Relaxed structures from a DFT study of Ge (Fd-3m); in uniaxial strain normal to (100)

They can include metastable forms, forms that only their symmetry keeps from distorting, and reference structures, such as a clean host or a free molecule. Many lattices were held, and may come from another functional.

The crystal (Ge), relaxed in r2SCAN with its uniaxial tensile strain held at 1.2% and no other strain:
{"group": "I4_1/amd", "origin": 2, "cell": {"a": 4.017, "c": 5.749}, "sites": [["Ge", "4b", 0, 0.25, 0.375]]}

The crystal (Ge), relaxed in r2SCAN with its uniaxial tensile strain held at 3% and no other strain:
{"group": "I4_1/amd", "origin": 2, "cell": {"a": 4.017, "c": 5.851}, "sites": [["Ge", "4b", 0, 0.25, 0.375]]}

The crystal (Ge), relaxed in r2SCAN with its uniaxial tensile strain held at 6% and no other strain:
{"group": "I4_1/amd", "origin": 2, "cell": {"a": 4.017, "c": 6.022}, "sites": [["Ge", "4b", 0, 0.25, 0.375]]}

The crystal (Ge), relaxed in r2SCAN with its uniaxial tensile strain held at 9% and no other strain:
{"group": "I4_1/amd", "origin": 2, "cell": {"a": 4.017, "c": 6.192}, "sites": [["Ge", "4b", 0, 0.25, 0.375]]}

The crystal (Ge), relaxed in r2SCAN with its uniaxial tensile strain held at 12% and no other strain:
{"group": "I4_1/amd", "origin": 2, "cell": {"a": 4.017, "c": 6.363}, "sites": [["Ge", "4b", 0, 0.25, 0.375]]}

The crystal (Ge), relaxed in r2SCAN with its uniaxial tensile strain held at 15% and no other strain:
{"group": "I4_1/amd", "origin": 2, "cell": {"a": 4.017, "c": 6.533}, "sites": [["Ge", "4b", 0, 0.25, 0.375]]}

The crystal (Ge), relaxed in r2SCAN with its uniaxial tensile strain held at 18% and no other strain:
{"group": "I4_1/amd", "origin": 2, "cell": {"a": 4.017, "c": 6.704}, "sites": [["Ge", "4b", 0, 0.25, 0.375]]}

The crystal (Ge), relaxed in r2SCAN with its uniaxial tensile strain held at 21% and no other strain:
{"group": "I4_1/amd", "origin": 2, "cell": {"a": 4.017, "c": 6.874}, "sites": [["Ge", "4b", 0, 0.25, 0.375]]}

The crystal (Ge), relaxed in r2SCAN with its uniaxial tensile strain held at 24% and no other strain:
{"group": "I4_1/amd", "origin": 2, "cell": {"a": 4.017, "c": 7.044}, "sites": [["Ge", "4b", 0, 0.25, 0.375]]}

The crystal (Ge), relaxed in r2SCAN with its uniaxial tensile strain held at 27% and no other strain:
{"group": "I4_1/amd", "origin": 2, "cell": {"a": 4.017, "c": 7.215}, "sites": [["Ge", "4b", 0, 0.25, 0.375]]}

The crystal (Ge), relaxed in r2SCAN with its uniaxial tensile strain held at 30% and no other strain:
{"group": "I4_1/amd", "origin": 2, "cell": {"a": 4.017, "c": 7.385}, "sites": [["Ge", "4b", 0, 0.25, 0.375]]}

The crystal (Ge), relaxed in r2SCAN with its uniaxial tensile strain held at 33% and no other strain:
{"group": "I4_1/amd", "origin": 2, "cell": {"a": 4.017, "c": 7.556}, "sites": [["Ge", "4b", 0, 0.25, 0.375]]}

The crystal (Ge), relaxed in r2SCAN with its uniaxial tensile strain held at 36% and no other strain:
{"group": "I4_1/amd", "origin": 2, "cell": {"a": 4.017, "c": 7.726}, "sites": [["Ge", "4b", 0, 0.25, 0.375]]}

The crystal (Ge), relaxed in r2SCAN with its uniaxial tensile strain held at 39% and no other strain:
{"group": "I4_1/amd", "origin": 2, "cell": {"a": 4.017, "c": 7.897}, "sites": [["Ge", "4b", 0, 0.25, 0.375]]}

The crystal (Ge), relaxed in PBEsol with its uniaxial tensile strain held at 1.2% and no other strain:
{"group": "I4_1/amd", "origin": 2, "cell": {"a": 4.013, "c": 5.743}, "sites": [["Ge", "4b", 0, 0.25, 0.375]]}

The crystal (Ge), relaxed in PBEsol with its uniaxial tensile strain held at 3% and no other strain:
{"group": "I4_1/amd", "origin": 2, "cell": {"a": 4.013, "c": 5.845}, "sites": [["Ge", "4b", 0, 0.25, 0.375]]}

The crystal (Ge), relaxed in PBEsol with its uniaxial tensile strain held at 6% and no other strain:
{"group": "I4_1/amd", "origin": 2, "cell": {"a": 4.013, "c": 6.016}, "sites": [["Ge", "4b", 0, 0.25, 0.375]]}

The crystal (Ge), relaxed in PBEsol with its uniaxial tensile strain held at 9% and no other strain:
{"group": "I4_1/amd", "origin": 2, "cell": {"a": 4.013, "c": 6.186}, "sites": [["Ge", "4b", 0, 0.25, 0.375]]}

The crystal (Ge), relaxed in PBEsol with its uniaxial tensile strain held at 12% and no other strain:
{"group": "I4_1/amd", "origin": 2, "cell": {"a": 4.013, "c": 6.356}, "sites": [["Ge", "4b", 0, 0.25, 0.375]]}

The crystal (Ge), relaxed in PBEsol with its uniaxial tensile strain held at 15% and no other strain:
{"group": "I4_1/amd", "origin": 2, "cell": {"a": 4.013, "c": 6.526}, "sites": [["Ge", "4b", 0, 0.25, 0.375]]}

The crystal (Ge), relaxed in PBEsol with its uniaxial tensile strain held at 18% and no other strain:
{"group": "I4_1/amd", "origin": 2, "cell": {"a": 4.013, "c": 6.697}, "sites": [["Ge", "4b", 0, 0.25, 0.375]]}

The crystal (Ge), relaxed in PBEsol with its uniaxial tensile strain held at 21% and no other strain:
{"group": "I4_1/amd", "origin": 2, "cell": {"a": 4.013, "c": 6.867}, "sites": [["Ge", "4b", 0, 0.25, 0.375]]}

The crystal (Ge), relaxed in PBEsol with its uniaxial tensile strain held at 24% and no other strain:
{"group": "I4_1/amd", "origin": 2, "cell": {"a": 4.013, "c": 7.037}, "sites": [["Ge", "4b", 0, 0.25, 0.375]]}

The crystal (Ge), relaxed in PBEsol with its uniaxial tensile strain held at 27% and no other strain:
{"group": "I4_1/amd", "origin": 2, "cell": {"a": 4.013, "c": 7.207}, "sites": [["Ge", "4b", 0, 0.25, 0.375]]}

The crystal (Ge), relaxed in PBEsol with its uniaxial tensile strain held at 30% and no other strain:
{"group": "I4_1/amd", "origin": 2, "cell": {"a": 4.013, "c": 7.378}, "sites": [["Ge", "4b", 0, 0.25, 0.375]]}

The crystal (Ge), relaxed in PBEsol with its uniaxial tensile strain held at 33% and no other strain:
{"group": "I4_1/amd", "origin": 2, "cell": {"a": 4.013, "c": 7.548}, "sites": [["Ge", "4b", 0, 0.25, 0.375]]}

The crystal (Ge), relaxed in PBEsol with its uniaxial tensile strain held at 36% and no other strain:
{"group": "I4_1/amd", "origin": 2, "cell": {"a": 4.013, "c": 7.718}, "sites": [["Ge", "4b", 0, 0.25, 0.375]]}

The crystal (Ge), relaxed in PBEsol with its uniaxial tensile strain held at 39% and no other strain:
{"group": "I4_1/amd", "origin": 2, "cell": {"a": 4.013, "c": 7.888}, "sites": [["Ge", "4b", 0, 0.25, 0.375]]}

The crystal (Ge), relaxed in RPBE with its uniaxial tensile strain held at 1.2% and no other strain:
{"group": "I4_1/amd", "origin": 2, "cell": {"a": 4.114, "c": 5.888}, "sites": [["Ge", "4b", 0, 0.25, 0.375]]}

The crystal (Ge), relaxed in RPBE with its uniaxial tensile strain held at 3% and no other strain:
{"group": "I4_1/amd", "origin": 2, "cell": {"a": 4.114, "c": 5.993}, "sites": [["Ge", "4b", 0, 0.25, 0.375]]}

The crystal (Ge), relaxed in RPBE with its uniaxial tensile strain held at 6% and no other strain:
{"group": "I4_1/amd", "origin": 2, "cell": {"a": 4.114, "c": 6.167}, "sites": [["Ge", "4b", 0, 0.25, 0.375]]}

The crystal (Ge), relaxed in RPBE with its uniaxial tensile strain held at 9% and no other strain:
{"group": "I4_1/amd", "origin": 2, "cell": {"a": 4.114, "c": 6.342}, "sites": [["Ge", "4b", 0, 0.25, 0.375]]}

The crystal (Ge), relaxed in RPBE with its uniaxial tensile strain held at 12% and no other strain:
{"group": "I4_1/amd", "origin": 2, "cell": {"a": 4.114, "c": 6.516}, "sites": [["Ge", "4b", 0, 0.25, 0.375]]}

The crystal (Ge), relaxed in RPBE with its uniaxial tensile strain held at 15% and no other strain:
{"group": "I4_1/amd", "origin": 2, "cell": {"a": 4.114, "c": 6.691}, "sites": [["Ge", "4b", 0, 0.25, 0.375]]}

The crystal (Ge), relaxed in RPBE with its uniaxial tensile strain held at 18% and no other strain:
{"group": "I4_1/amd", "origin": 2, "cell": {"a": 4.114, "c": 6.865}, "sites": [["Ge", "4b", 0, 0.25, 0.375]]}

The crystal (Ge), relaxed in RPBE with its uniaxial tensile strain held at 21% and no other strain:
{"group": "I4_1/amd", "origin": 2, "cell": {"a": 4.114, "c": 7.04}, "sites": [["Ge", "4b", 0, 0.25, 0.375]]}

The crystal (Ge), relaxed in RPBE with its uniaxial tensile strain held at 24% and no other strain:
{"group": "I4_1/amd", "origin": 2, "cell": {"a": 4.114, "c": 7.214}, "sites": [["Ge", "4b", 0, 0.25, 0.375]]}

The crystal (Ge), relaxed in RPBE with its uniaxial tensile strain held at 27% and no other strain:
{"group": "I4_1/amd", "origin": 2, "cell": {"a": 4.114, "c": 7.389}, "sites": [["Ge", "4b", 0, 0.25, 0.375]]}

The crystal (Ge), relaxed in RPBE with its uniaxial tensile strain held at 30% and no other strain:
{"group": "I4_1/amd", "origin": 2, "cell": {"a": 4.114, "c": 7.563}, "sites": [["Ge", "4b", 0, 0.25, 0.375]]}

The crystal (Ge), relaxed in RPBE with its uniaxial tensile strain held at 33% and no other strain:
{"group": "I4_1/amd", "origin": 2, "cell": {"a": 4.114, "c": 7.738}, "sites": [["Ge", "4b", 0, 0.25, 0.375]]}

The crystal (Ge), relaxed in RPBE with its uniaxial tensile strain held at 36% and no other strain:
{"group": "I4_1/amd", "origin": 2, "cell": {"a": 4.114, "c": 7.912}, "sites": [["Ge", "4b", 0, 0.25, 0.375]]}

The crystal (Ge), relaxed in RPBE with its uniaxial tensile strain held at 39% and no other strain:
{"group": "I4_1/amd", "origin": 2, "cell": {"a": 4.114, "c": 8.087}, "sites": [["Ge", "4b", 0, 0.25, 0.375]]}
